Relaxed structures: amorphous Si60La40 oxide

A learned potential made each cell by melting and quenching, and set its density. DFT then relaxed only the atoms.

A cell of the glass (La12O52Si17), relaxed in r2SCAN:
81
Lattice="10.6489 0 0 0 10.6489 0 0 0 10.6489" pbc="T T T"
O 0.221 7.085 0.251
La 0.024 2.148 0.432
O 3.517 10.441 0.453
La 7.561 7.088 0.659
Si 3.613 1.34 1.015
La 6.714 1.252 1.06
Si 4.138 5.866 1.164
O 2.179 2.055 1.267
O 0.758 9.42 1.337
O 5.708 5.965 1.595
O 3.585 4.425 1.691
O 3.34 7.081 1.914
O 8.771 5.576 1.951
O 6.26 9.792 2.114
O 4.524 1.288 2.341
O 8.53 8.366 2.418
O 10.194 3.311 2.461
O 7.091 2.815 2.748
Si 9.846 4.857 2.872
O 8.358 0.312 3.005
Si 7.596 9.54 2.998
O 0.602 5.638 3.098
La 0.198 8.118 3.189
La 2.166 3.697 3.586
La 5.822 4.532 3.55
Si 3.444 7.183 3.561
O 4.927 7.873 3.882
La 4.302 10.306 3.945
O 2.454 8.382 3.968
O 3.446 5.708 4.19
O 2.419 0.829 4.335
La 8.704 2.098 4.412
O 9.243 4.722 4.478
O 7.082 9.078 4.532
O 6.767 6.256 4.804
O 0.104 10.076 4.826
O 0.337 2.18 4.882
O 4.246 3.13 4.91
Si 6.19 7.72 4.939
Si 1.023 0.746 5.102
O 9.91 7.253 5.426
Si 9.764 5.672 5.728
O 5.025 0.78 6.017
O 0.644 5.149 6.128
Si 4.506 2.312 6.274
O 5.634 8.132 6.407
O 7.721 1.901 6.535
O 1.23 0.502 6.764
O 2.138 7.406 6.826
La 0.191 8.864 6.931
O 8.77 5.43 6.991
O 3.161 2.249 7.242
O 5.549 3.164 7.242
Si 1.592 5.942 7.215
La 6.478 10.077 7.58
Si 6.956 2.494 7.824
O 2.814 5.065 7.767
O 8.861 10.041 7.831
Si 2.167 1.165 7.922
La 4.521 6.792 8.052
Si 8.013 5.26 8.41
O 0.527 6.333 8.432
O 3.004 10.548 8.475
O 7.75 3.673 8.632
O 6.724 6.16 8.678
O 6.609 1.319 8.886
O 1.392 1.912 9.102
O 4.808 8.899 9.189
O 10.523 9.281 9.488
Si 9 9.993 9.466
O 9.027 5.69 9.661
Si 3.462 9.602 9.718
La 3.009 3.745 9.775
Si 0.003 5.814 9.88
O 2.285 8.477 9.905
O 7.802 9.052 9.972
O 3.974 5.9 10.207
O 9.032 0.707 10.351
O 0.677 4.445 10.35
O 4.499 2.147 10.575
Si 0.835 8.601 10.643

A cell of the glass (La12O52Si17), relaxed in r2SCAN:
81
Lattice="10.6489 0 0 0 10.6489 0 0 0 10.6489" pbc="T T T"
O 9.326 5.057 0.029
O 4.234 7.052 0.054
Si 7.898 5.755 0.267
Si 2.697 7.423 0.538
O 6.647 4.767 0.624
O 2.625 9.042 0.698
O 9.304 10.467 0.7
O 0.958 3.82 0.828
O 5.322 0.62 0.874
O 2.875 1.869 1.031
O 8.236 6.821 1.449
La 7.506 2.519 1.651
La 0.989 10.373 1.658
Si 4.366 1.574 1.752
Si 1.779 2.877 1.813
O 2.372 6.562 1.855
La 7.76 8.992 1.916
O 5.186 2.943 1.999
La 4.697 5.47 1.96
La 10.511 5.822 2.154
O 0.859 1.887 2.711
O 2.748 3.809 2.772
O 10.197 8.468 2.782
O 8.502 4.219 2.875
O 5.543 7.761 2.873
O 3.862 0.765 3.09
O 7.63 0.64 3.403
O 1.224 10.026 4.019
O 0.906 5.094 4.11
O 6.212 5.05 4.078
Si 2.349 4.446 4.259
Si 7.887 4.806 4.25
Si 10.611 9.03 4.26
O 3.672 5.471 4.396
Si 5.611 8.33 4.363
O 7.083 9.021 4.544
Si 4.228 0.514 4.648
O 8.586 6.159 4.704
O 4.529 9.508 4.779
O 9.44 10.054 4.806
Si 7.852 10.477 4.78
Si 5.103 5.542 5.198
O 5.25 1.561 5.25
O 7.986 3.613 5.347
La 0.707 1.601 5.359
O 2.445 3.323 5.399
O 0.42 7.987 5.399
O 5.348 7.141 5.474
O 2.962 0.62 5.675
O 7.532 0.335 6.26
La 2.421 8.984 6.343
O 5.099 4.713 6.555
La 9.524 6.734 6.783
Si 8.427 3.362 6.887
La 4.081 2.442 7.037
O 9.81 2.526 6.956
O 0.702 10.5 7.004
O 7.2 2.541 7.612
Si 7.13 0.907 7.729
O 8.677 4.722 7.703
O 3.01 7.182 7.768
O 0.698 5.696 7.949
O 1.797 2.079 7.976
O 8.549 8.297 8.115
O 5.608 0.633 8.189
Si 1.369 0.551 8.31
O 5.827 8.186 8.329
La 5.09 5.994 8.604
Si 2.077 6.155 8.638
O 2.677 10.28 8.59
O 8.257 0.361 8.788
O 3.043 4.884 8.965
Si 7.294 8.148 9.068
La 10.633 3.701 9.196
O 0.266 0.638 9.557
O 7.324 6.554 9.591
La 4.655 9.745 9.839
Si 9.295 0.71 9.987
O 1.631 6.946 10.024
O 8.988 2.241 10.407
O 7.018 9.04 10.396

A cell of the glass (La12O54Si18), relaxed in r2SCAN:
84
Lattice="10.7677 0 0 0 10.7677 0 0 0 10.7677" pbc="T T T"
Si 7.92 3.054 0.27
O 5.834 7.734 0.265
O 8.026 9.146 0.646
Si 10.639 1.921 0.705
O 1.793 10.335 0.659
O 1.289 2.66 0.788
O 0.318 6.852 0.837
O 4.616 10.137 0.839
O 9.442 3.042 0.904
La 3.402 1.294 1.259
Si 4.977 8.704 1.352
O 3.762 4.022 1.512
La 5.937 5.403 1.524
O 6.872 2.873 1.57
La 10.723 8.938 1.591
La 0.925 4.906 1.863
O 3.826 7.683 1.855
O 7.217 0.366 2.048
O 10.54 0.898 1.988
Si 7.518 9.56 2.2
O 7.91 6.096 2.465
O 6.131 8.789 2.55
Si 6.622 1.704 2.701
O 5.06 1.712 3.078
O 2.046 6.276 3.22
O 8.74 9.216 3.152
Si 3.436 7.043 3.332
O 2.102 1.487 3.368
Si 0.618 0.828 3.454
O 10.038 4.887 3.714
O 4.749 6.171 3.739
Si 8.591 5.625 3.82
O 0.558 10.019 3.785
O 7.531 1.995 3.996
O 3.194 8.322 4.347
O 10.496 1.712 4.5
O 7.47 4.581 4.544
La 3.781 2.612 4.969
O 8.77 6.767 4.982
Si 7.393 3.064 5.198
O 2.595 4.588 5.42
La 9.649 9.095 5.414
La 6.03 6.655 5.743
O 0.892 7.743 5.829
Si 2.442 8.224 5.79
La 0.141 5.302 5.921
O 6.01 2.958 5.984
Si 10.098 1.941 6.058
O 8.705 2.836 6.135
O 3.306 7.021 6.522
O 2.605 9.651 6.541
O 5.914 8.671 6.605
Si 3.137 5.391 6.734
O 10.009 0.498 6.775
O 0.349 2.977 6.771
O 3.021 1.526 6.875
O 4.631 4.949 7.083
O 7.21 0.179 7.241
O 8.813 8.297 7.444
Si 3.154 0.048 7.525
O 7.342 5.885 7.582
Si 6.105 9.871 7.641
O 1.925 5.137 7.774
O 9.951 6.001 8.04
O 4.658 10.54 8.003
Si 8.559 6.841 8.124
La 6.204 3.92 8.538
La 8.872 0.044 8.836
O 2.143 0.216 8.838
La 1.554 2.717 8.778
O 6.706 9.358 9.142
La 1.07 6.813 9.391
O 2.539 8.503 9.522
O 8.143 7.192 9.7
O 7.668 2.005 9.846
O 0.085 9.311 9.807
O 3.661 2.77 9.907
Si 1.664 9.784 9.907
O 10.525 1.394 9.956
O 4.832 5.083 10.133
Si 7.154 8.307 10.274
O 2.1 4.877 10.391
O 7.457 4.498 10.516
Si 3.571 4.231 10.676

A cell of the glass (La12O54Si18), relaxed in r2SCAN:
84
Lattice="10.7677 0 0 0 10.7677 0 0 0 10.7677" pbc="T T T"
O 3.721 5.005 0.149
Si 10.467 6.037 0.155
O 4.935 8.901 0.182
La 6.455 5.076 0.573
Si 2.566 5.867 0.95
O 9.527 0.18 1.137
O 2.995 7.418 1.072
La 5.164 0.581 1.431
Si 4.498 7.96 1.428
Si 8.459 9.755 1.397
O 6.339 2.661 1.472
O 1.307 0.149 1.64
O 0.081 2.441 1.695
O 10.285 6.35 1.738
O 5.479 6.755 1.686
Si 10.684 0.891 2.078
O 7.151 10.364 2.067
O 2.244 5.341 2.439
O 9.03 8.575 2.357
O 4.37 9.033 2.703
Si 7.023 2.95 2.925
Si 10.041 7.452 2.946
O 7.328 4.55 2.964
O 3.748 1.128 3.273
O 8.414 2.22 3.267
La 10.121 3.954 3.332
O 4.022 3.783 3.482
O 10.464 0.505 3.649
O 0.543 8.168 3.641
Si 2.729 4.702 3.879
La 1.875 10.194 3.858
O 6.011 2.293 4.074
O 9.427 6.485 4.079
Si 4.349 2.341 4.163
Si 4.965 8.935 4.293
O 1.509 3.734 4.357
O 5.511 7.456 4.563
O 5.892 10.208 4.632
La 8.218 0.303 4.725
O 3.121 5.641 5.125
La 7.25 5.911 5.141
O 3.655 9.146 5.276
O 9.259 3.986 5.545
O 8.434 8.629 5.606
O 3.864 2.215 5.702
La 10.578 7.752 6.025
O 0.806 9.931 6.125
O 0.56 5.54 6.386
O 9.49 0.736 6.697
Si 9.854 4.918 6.71
La 4.911 0.345 6.848
La 2.046 3.649 6.785
La 4.184 7.072 6.751
O 6.143 4.671 6.854
O 8.896 6.192 6.903
O 6.389 7.57 7.042
Si 7.522 8.672 6.951
O 7.043 10.221 7.028
Si 0.232 0.297 7.168
O 1.305 1.509 7.346
O 6.448 2.068 7.619
Si 6.384 3.621 8.035
O 10.202 4.116 8.104
O 3.319 5.342 8.199
O 8.526 8.563 8.269
O 4.145 9.235 8.274
O 0.013 10.519 8.704
La 8.231 0.467 8.858
O 7.713 3.887 9.027
O 2.67 3.075 9.283
O 5.261 3.891 9.272
Si 9.292 3.681 9.375
Si 3.67 4.316 9.394
O 5.878 0.062 9.571
O 9.643 2.18 9.731
Si 8.47 7.831 9.74
Si 4.545 9.898 9.686
O 10 7.273 10.003
La 1.3 1.185 10.054
O 7.413 6.714 10.071
O 3.432 0.137 10.327
O 9.571 4.706 10.642
O 1.272 5.732 10.744
O 8.242 9.185 10.652

A cell of the glass (La12O54Si18), relaxed in r2SCAN:
84
Lattice="10.7677 0 0 0 10.7677 0 0 0 10.7677" pbc="T T T"
Si 6.043 6.489 0.237
O 8.38 0.393 0.661
O 3.252 1.6 0.694
O 4.54 6.274 0.675
O 10.737 9.611 0.654
Si 7.918 4.436 0.892
Si 1.701 1.924 1.077
O 8.057 2.798 1.066
O 7.002 7.272 1.395
O 1.447 3.457 1.509
O 8.912 5.481 1.821
Si 8.187 1.38 1.934
O 1.683 6.425 2.038
O 6.633 4.496 2.169
O 2.221 8.976 2.247
O 1.366 0.903 2.285
La 3.979 4.671 2.27
Si 8.229 6.878 2.429
O 9.213 8.112 2.443
O 6.844 0.856 2.735
La 3.607 0.25 2.919
O 9.408 1.43 2.984
Si 2.339 7.57 3.014
La 0.315 4.725 3.134
La 10.737 10.101 3.139
O 3.856 7.18 3.365
O 3.566 2.494 3.698
Si 6.894 4.758 3.774
O 7.553 6.364 3.828
O 2.449 4.788 4.02
O 5.538 9.735 3.992
Si 6.732 0.064 4.194
O 5.43 5.106 4.337
O 7.875 3.69 4.373
O 1.384 7.648 4.389
Si 2.647 3.323 4.727
O 2.258 10.523 4.711
La 5.483 7.496 4.826
O 8.073 10.151 4.759
O 1.12 2.898 5.061
O 6.229 1.249 5.196
O 10.071 4.966 5.39
La 9.454 2.447 5.5
O 10.652 0.24 5.64
Si 1.675 7.668 6.006
Si 1.449 10.71 6.097
O 3.398 3.609 6.155
O 3.267 7.321 6.225
O 9.216 7.468 6.232
Si 9.998 6.107 6.522
O 1.244 9.097 6.642
Si 6.313 1.56 6.796
O 0.861 6.484 6.755
La 9.058 9.642 6.872
O 5.935 3.157 7.028
O 2.027 0.888 7.248
O 7.896 1.399 7.219
Si 4.513 3.852 7.343
O 4.732 5.481 7.412
O 5.277 8.045 7.504
O 5.333 0.65 7.629
Si 4.044 6.935 7.653
O 10.265 2.649 7.792
La 1.417 3.693 7.785
O 9.548 5.456 7.962
O 3.702 3.257 8.603
O 7.397 9.388 8.558
O 3.105 7.07 8.887
Si 5.926 8.783 8.865
La 3.595 0.683 9.105
O 9.995 10.518 9.117
La 8.918 1.969 9.395
Si 10.029 5.537 9.538
O 0.838 5.177 9.581
O 4.923 9.651 9.725
O 1.838 9.825 9.694
O 6.36 7.471 9.767
O 9.926 7.061 10.111
Si 0.481 10.528 10.175
O 9.156 4.381 10.352
O 0.729 1.394 10.537
O 6.837 5.115 10.62
La 1.671 7.521 10.568
La 8.55 8.924 10.738

A cell of the glass (La12O54Si18), relaxed in r2SCAN:
84
Lattice="10.7677 0 0 0 10.7677 0 0 0 10.7677" pbc="T T T"
Si 6.959 4.214 0.226
O 8.589 4.163 0.317
La 4.009 0.028 0.463
O 0.483 6.037 0.708
La 7.392 8.394 0.663
O 0.355 2.719 0.819
O 4.778 8.218 0.831
O 0.898 8.624 0.803
Si 0.583 1.129 1.122
Si 0.111 7.379 1.527
O 6.503 3.513 1.621
O 3.716 6.057 1.748
O 9.345 7.701 1.724
O 1.947 0.65 1.856
La 1.853 4.502 1.907
La 8.852 2.656 2.166
Si 4.601 7.338 2.187
O 10.219 0.815 2.29
O 7.154 9.942 2.37
O 4.962 0.866 2.492
O 6.154 6.942 2.606
O 0.946 7.07 2.974
Si 6.242 0.191 3.194
O 10.512 4.157 3.161
O 8.151 5.324 3.26
O 4.027 8.245 3.432
La 5.498 3.193 3.657
O 3.101 3.477 3.682
O 7.168 1.41 3.786
Si 6.906 6.258 3.896
La 1.053 0.178 4.079
Si 9.483 4.919 4.121
Si 0.404 7.385 4.482
O 5.664 10.091 4.522
O 5.947 5.203 4.62
O 10.658 8.889 4.555
O 10.021 6.29 4.805
Si 4.345 9.145 4.757
O 7.52 7.359 4.902
Si 2.709 3.236 5.226
O 2.974 9.875 5.224
O 9.013 3.969 5.33
La 8.427 9.62 5.299
O 1.517 2.179 5.379
O 9.963 0.581 5.561
O 1.466 7.072 5.706
O 4.106 2.585 5.852
O 2.399 4.638 5.954
O 4.711 8.205 6.055
La 10.353 2.505 6.728
Si 1.565 5.759 6.782
La 8.335 5.945 6.896
O 9.165 8.308 7.081
O 6.215 3.218 7.246
O 0.146 5.154 7.221
Si 4.738 2.529 7.36
O 6.476 9.619 7.427
Si 5.596 8.2 7.456
La 2.452 8.79 7.475
O 6.402 6.872 7.742
O 4.965 0.987 7.845
O 2.391 6.467 7.983
O 7.541 1.179 8.225
O 8.668 3.618 8.182
O 3.778 3.394 8.315
Si 7.307 2.801 8.409
Si 6.273 0.133 8.464
O 1.15 2.863 8.617
O 4.432 8.318 8.579
Si 9.432 8.242 8.684
O 0.233 8.799 8.918
O 9.321 6.653 9.033
Si 2.56 3.056 9.409
O 8.513 9.132 9.618
La 10.506 4.675 9.72
O 2.41 9.703 9.695
O 6.582 3.109 9.812
La 4.165 6.27 9.93
O 6.004 10.5 9.972
Si 0.907 9.545 10.235
O 3.076 1.869 10.328
O 2.454 4.46 10.279
O 0.242 0.218 10.563
O 6.259 5.62 10.636
